Tetragonal W4AlGe from first principles

W4AlGe was modelled from Ta4AlSi (I422; itself a constructed crystal) by replacing Si by Ge, then replacing Ta by W.

Method
Structure relaxed by r2SCAN in our DFT code. Also run on that structure: RPA@r2SCAN (VASP). Relaxed separately: the hybrid HSE06 (our DFT code) and PBEsol (our DFT code).

Computing times, on virtual CPUs of a shared AMD EPYC server
Method | k-points | One run
r2SCAN (our DFT code) | 9×9×9 | 57 s on 1 CPU
PBEsol (our DFT code) | 9×9×9 | 32 s on 1 CPU
SCAN+rVV10 (VASP) | 9×9×9 | not given
r2SCAN+SOC (our DFT code) | 9×9×9 | 2.1 min on 1 CPU
HSE06 (our DFT code) | 7×7×7 | 50 s on 4 CPUs
RPA@r2SCAN (VASP) | n/a | not given
One run is the wall time to compute the 6-atom cell from scratch, at fixed geometry with those k-points, plus any analysis of its bands, orbitals and charges, which differs between methods. The RPA's time for a cell covers about twenty starts of its program, on the primitive cell and several k-meshes, which count as one run.

The RPA's numerical error is about 5 meV per atom in a crystal with a clear gap and 15 in one without, or at times three times that, so it doesn't resolve smaller differences. HSE06 tends to make a metal's bands too wide and its moments too large, so a GGA is often nearer to measurement. The density of states is a broadened average over interpolated bands, and can be 20% or more from the value at the Fermi level itself.

Properties
Formation energy (eV/atom): r2SCAN gives 0.209, HSE06 gives 0.231, PBEsol gives 0.184, RPA@r2SCAN gives 0.202
Volume per atom (Å³): r2SCAN gives 15.20, HSE06 gives 15.09, PBEsol gives 15.06
Bulk modulus (GPa): HSE06 gives 272, PBEsol gives 259
Density of states at E_F (states/eV per atom): r2SCAN gives 0.58, HSE06 gives 0.47, PBEsol gives 0.62
Shear modulus (GPa): HSE06 gives 116, PBEsol gives 107
Debye temperature from elasticity (K): HSE06 gives 372, PBEsol gives 357

It has no band gap in r2SCAN, and the states at the Fermi level are mainly W d. It has none in HSE06 either.

Stability
At 0 K, r2SCAN finds no imaginary vibration at the zone centre. In r2SCAN it is unstable against its elements.

Structure
data_W4AlGe
_symmetry_space_group_name_H-M 'I422'
_symmetry_Int_Tables_number 97
_cell_length_a 6.057
_cell_length_b 6.057
_cell_length_c 4.973
_cell_angle_alpha 90
_cell_angle_beta 90
_cell_angle_gamma 90
loop_
_atom_site_label
_atom_site_fract_x
_atom_site_fract_y
_atom_site_fract_z
Al1 0 0 0
Ge1 0 0 0.5
W1 0.3451 0.1549 0.25